Relaxed structures from a DFT study of NCCN adsorbed on Rh(111)

They can include metastable forms and reference structures, such as a clean host or a free molecule. Learned potentials proposed many of the starting structures, and made any amorphous part.

A slab (C2N2Rh64), relaxed in rev-vdW-DF2 with the first 32 atoms held:
68
Lattice="10.7803 0 0 -5.3901 9.336 0 0 0 22.5" pbc="T T F"
Rh 0 1.556 6
Rh 2.695 1.556 6
Rh 5.39 1.556 6
Rh 8.085 1.556 6
Rh -1.347 3.89 6
Rh 1.347 3.89 6
Rh 4.043 3.89 6
Rh 6.738 3.89 6
Rh -2.695 6.224 6
Rh 0 6.224 6
Rh 2.695 6.224 6
Rh 5.39 6.224 6
Rh -4.043 8.558 6
Rh -1.348 8.558 6
Rh 1.348 8.558 6
Rh 4.043 8.558 6
Rh 1.347 0.778 8.2
Rh 4.043 0.778 8.2
Rh 6.738 0.778 8.2
Rh 9.433 0.778 8.2
Rh 0 3.112 8.2
Rh 2.695 3.112 8.2
Rh 5.39 3.112 8.2
Rh 8.085 3.112 8.2
Rh -1.347 5.446 8.2
Rh 1.347 5.446 8.2
Rh 4.043 5.446 8.2
Rh 6.738 5.446 8.2
Rh -2.695 7.78 8.2
Rh 0 7.78 8.2
Rh 2.695 7.78 8.2
Rh 5.39 7.78 8.2
Rh -0.005 0.015 10.361
Rh 2.691 0.007 10.367
Rh 5.385 0.002 10.363
Rh 8.075 0.007 10.365
Rh -1.346 2.348 10.377
Rh 1.339 2.34 10.36
Rh 4.035 2.341 10.362
Rh 6.735 2.342 10.362
Rh -2.691 4.671 10.37
Rh -0.007 4.67 10.364
Rh 2.682 4.67 10.368
Rh 5.383 4.676 10.366
Rh -4.036 7.005 10.364
Rh -1.344 7.001 10.373
Rh 1.332 6.998 10.383
Rh 4.028 7.007 10.362
Rh -0.002 1.547 12.528
Rh 2.688 1.569 12.533
Rh 5.387 1.559 12.526
Rh 8.08 1.573 12.531
Rh 4.055 3.893 12.532
Rh 6.708 3.892 12.527
Rh 5.377 6.239 12.524
Rh -2.749 6.264 12.528
Rh 2.728 6.252 12.525
Rh -4.055 8.576 12.527
Rh -1.355 8.583 12.531
Rh 1.337 8.572 12.53
Rh 4.038 8.574 12.526
Rh -1.391 3.879 12.631
Rh 1.384 3.873 12.608
Rh -0.013 6.245 12.643
N -0.713 4.942 14.158
C 0.62 4.882 14.185
C 1.436 5.163 15.312
N 2.162 5.361 16.204

A slab (C2N2Rh64), relaxed in rev-vdW-DF2 with the first 32 atoms held:
68
Lattice="10.7803 0 0 -5.3901 9.336 0 0 0 22.5" pbc="T T F"
Rh 0 1.556 6
Rh 2.695 1.556 6
Rh 5.39 1.556 6
Rh 8.085 1.556 6
Rh -1.347 3.89 6
Rh 1.347 3.89 6
Rh 4.043 3.89 6
Rh 6.738 3.89 6
Rh -2.695 6.224 6
Rh 0 6.224 6
Rh 2.695 6.224 6
Rh 5.39 6.224 6
Rh -4.043 8.558 6
Rh -1.348 8.558 6
Rh 1.348 8.558 6
Rh 4.043 8.558 6
Rh 1.347 0.778 8.2
Rh 4.043 0.778 8.2
Rh 6.738 0.778 8.2
Rh 9.433 0.778 8.2
Rh 0 3.112 8.2
Rh 2.695 3.112 8.2
Rh 5.39 3.112 8.2
Rh 8.085 3.112 8.2
Rh -1.347 5.446 8.2
Rh 1.347 5.446 8.2
Rh 4.043 5.446 8.2
Rh 6.738 5.446 8.2
Rh -2.695 7.78 8.2
Rh 0 7.78 8.2
Rh 2.695 7.78 8.2
Rh 5.39 7.78 8.2
Rh 5.385 4.678 10.348
Rh 4.027 6.999 10.348
Rh 8.076 0.001 10.359
Rh 1.347 2.338 10.361
Rh 9.426 2.338 10.36
Rh 4.044 2.356 10.4
Rh 6.732 2.356 10.4
Rh -2.702 4.679 10.367
Rh -0.004 4.668 10.368
Rh 2.696 4.679 10.371
Rh -4.034 7 10.353
Rh -1.363 6.99 10.389
Rh 1.358 6.992 10.383
Rh -2.695 9.335 10.358
Rh -0.005 9.331 10.367
Rh 5.386 9.329 10.361
Rh -0.004 1.536 12.523
Rh 2.692 1.528 12.528
Rh 5.384 1.531 12.531
Rh 8.082 1.531 12.534
Rh -1.31 3.856 12.529
Rh 1.303 3.862 12.526
Rh -0.007 6.217 12.532
Rh 5.382 6.318 12.51
Rh -1.361 8.541 12.532
Rh 1.348 8.543 12.536
Rh -4.041 8.585 12.525
Rh 4.023 8.587 12.523
Rh 3.976 3.835 12.617
Rh 6.801 3.833 12.613
Rh -2.677 6.217 12.677
Rh 2.659 6.23 12.694
C 4.689 5.165 14.102
C 6.077 5.182 14.099
N 3.42 5.194 14.323
N 7.345 5.179 14.323

A slab (C2N2Rh64), relaxed in rev-vdW-DF2 with the first 32 atoms held:
68
Lattice="10.7803 0 0 -5.3901 9.336 0 0 0 22.5" pbc="T T F"
Rh 0 1.556 6
Rh 2.695 1.556 6
Rh 5.39 1.556 6
Rh 8.085 1.556 6
Rh -1.347 3.89 6
Rh 1.347 3.89 6
Rh 4.043 3.89 6
Rh 6.738 3.89 6
Rh -2.695 6.224 6
Rh 0 6.224 6
Rh 2.695 6.224 6
Rh 5.39 6.224 6
Rh -4.043 8.558 6
Rh -1.348 8.558 6
Rh 1.348 8.558 6
Rh 4.043 8.558 6
Rh 1.347 0.778 8.2
Rh 4.043 0.778 8.2
Rh 6.738 0.778 8.2
Rh 9.433 0.778 8.2
Rh 0 3.112 8.2
Rh 2.695 3.112 8.2
Rh 5.39 3.112 8.2
Rh 8.085 3.112 8.2
Rh -1.347 5.446 8.2
Rh 1.347 5.446 8.2
Rh 4.043 5.446 8.2
Rh 6.738 5.446 8.2
Rh -2.695 7.78 8.2
Rh 0 7.78 8.2
Rh 2.695 7.78 8.2
Rh 5.39 7.78 8.2
Rh 0 0.012 10.394
Rh 2.683 0.003 10.375
Rh 5.379 0.001 10.359
Rh 8.085 0.002 10.36
Rh 1.345 2.339 10.355
Rh 4.036 2.339 10.355
Rh 6.729 2.336 10.36
Rh 9.434 2.33 10.363
Rh 0.002 4.661 10.372
Rh 2.678 4.659 10.38
Rh 5.374 4.671 10.36
Rh 8.082 4.668 10.362
Rh -4.053 7.027 10.393
Rh -1.359 7.003 10.365
Rh 1.34 6.999 10.361
Rh 4.034 7.006 10.364
Rh 5.382 1.556 12.528
Rh 8.054 1.554 12.525
Rh -1.409 3.915 12.521
Rh 4.045 3.892 12.527
Rh 6.714 3.887 12.523
Rh -2.702 6.21 12.525
Rh -0.008 6.237 12.528
Rh 2.675 6.215 12.531
Rh 5.366 6.207 12.522
Rh -1.322 8.538 12.524
Rh 1.342 8.561 12.522
Rh 4.002 8.551 12.524
Rh -0.05 1.595 12.596
Rh 2.739 1.551 12.571
Rh 1.337 3.918 12.674
Rh -4.046 8.489 12.65
C 1.463 1.666 14.113
N 0.777 2.793 14.237
C 1.342 0.367 14.657
N -4.051 8.539 14.932

A slab (C2N2Rh64), relaxed in rev-vdW-DF2 with the first 32 atoms held:
68
Lattice="10.7803 0 0 -5.3901 9.336 0 0 0 22.5" pbc="T T F"
Rh 0 1.556 6
Rh 2.695 1.556 6
Rh 5.39 1.556 6
Rh 8.085 1.556 6
Rh -1.347 3.89 6
Rh 1.347 3.89 6
Rh 4.043 3.89 6
Rh 6.738 3.89 6
Rh -2.695 6.224 6
Rh 0 6.224 6
Rh 2.695 6.224 6
Rh 5.39 6.224 6
Rh -4.043 8.558 6
Rh -1.348 8.558 6
Rh 1.348 8.558 6
Rh 4.043 8.558 6
Rh 1.347 0.778 8.2
Rh 4.043 0.778 8.2
Rh 6.738 0.778 8.2
Rh 9.433 0.778 8.2
Rh 0 3.112 8.2
Rh 2.695 3.112 8.2
Rh 5.39 3.112 8.2
Rh 8.085 3.112 8.2
Rh -1.347 5.446 8.2
Rh 1.347 5.446 8.2
Rh 4.043 5.446 8.2
Rh 6.738 5.446 8.2
Rh -2.695 7.78 8.2
Rh 0 7.78 8.2
Rh 2.695 7.78 8.2
Rh 5.39 7.78 8.2
Rh 2.692 0.005 10.364
Rh 5.39 0.014 10.389
Rh 8.077 0.022 10.39
Rh 10.771 0.002 10.358
Rh 1.342 2.334 10.366
Rh 4.039 2.346 10.36
Rh 6.727 2.343 10.369
Rh 9.41 2.328 10.387
Rh -0.002 4.668 10.354
Rh 2.706 4.661 10.375
Rh 5.378 4.661 10.366
Rh 8.086 4.661 10.357
Rh -1.351 7.002 10.359
Rh 1.349 7.003 10.364
Rh 4.038 7.005 10.367
Rh 6.732 6.998 10.361
Rh 2.642 1.534 12.526
Rh 0.01 1.552 12.524
Rh -1.327 3.909 12.513
Rh 1.334 3.894 12.525
Rh -2.695 6.224 12.527
Rh -0.002 6.222 12.528
Rh 2.697 6.21 12.535
Rh 5.383 6.25 12.528
Rh -4.046 8.546 12.527
Rh -1.361 8.531 12.526
Rh 1.338 8.532 12.522
Rh 4.044 8.537 12.53
Rh 5.328 1.505 12.592
Rh 6.747 3.957 12.569
Rh 8.142 1.529 12.667
Rh 4.014 3.905 12.682
C 6.047 2.857 14.086
N 4.731 2.827 14.227
C 7.132 2.122 14.622
N 8.136 1.557 14.951

A slab (C2N2Rh64), relaxed in rev-vdW-DF2 with the first 32 atoms held:
68
Lattice="10.7803 0 0 -5.3901 9.336 0 0 0 22.5" pbc="T T F"
Rh 0 1.556 6
Rh 2.695 1.556 6
Rh 5.39 1.556 6
Rh 8.085 1.556 6
Rh -1.347 3.89 6
Rh 1.347 3.89 6
Rh 4.043 3.89 6
Rh 6.738 3.89 6
Rh -2.695 6.224 6
Rh 0 6.224 6
Rh 2.695 6.224 6
Rh 5.39 6.224 6
Rh -4.043 8.558 6
Rh -1.348 8.558 6
Rh 1.348 8.558 6
Rh 4.043 8.558 6
Rh 1.347 0.778 8.2
Rh 4.043 0.778 8.2
Rh 6.738 0.778 8.2
Rh 9.433 0.778 8.2
Rh 0 3.112 8.2
Rh 2.695 3.112 8.2
Rh 5.39 3.112 8.2
Rh 8.085 3.112 8.2
Rh -1.347 5.446 8.2
Rh 1.347 5.446 8.2
Rh 4.043 5.446 8.2
Rh 6.738 5.446 8.2
Rh -2.695 7.78 8.2
Rh 0 7.78 8.2
Rh 2.695 7.78 8.2
Rh 5.39 7.78 8.2
Rh 2.686 0.014 10.371
Rh 5.38 0.004 10.361
Rh 8.082 0.006 10.36
Rh 10.773 0.009 10.367
Rh -1.341 2.336 10.389
Rh 1.344 2.339 10.353
Rh 4.022 2.33 10.376
Rh 6.732 2.335 10.366
Rh -2.683 4.655 10.393
Rh -0.007 4.662 10.376
Rh 2.694 4.665 10.357
Rh 5.382 4.661 10.36
Rh -1.358 7.002 10.365
Rh 1.337 6.999 10.36
Rh 4.033 7.004 10.358
Rh 6.731 7.007 10.363
Rh 8.053 1.538 12.521
Rh 5.368 1.555 12.535
Rh 4.039 3.902 12.523
Rh 6.699 3.888 12.529
Rh -2.721 6.243 12.526
Rh 2.683 6.228 12.526
Rh 5.37 6.219 12.524
Rh -0.015 6.267 12.52
Rh -4.058 8.516 12.518
Rh 4.018 8.547 12.523
Rh -1.346 8.557 12.53
Rh 1.341 8.562 12.527
Rh 0 1.516 12.596
Rh 1.357 3.938 12.566
Rh 2.715 1.544 12.684
Rh -1.424 3.933 12.653
C 0.812 2.79 14.116
N 1.455 1.638 14.241
C -0.368 3.341 14.662
N -1.377 3.923 14.937
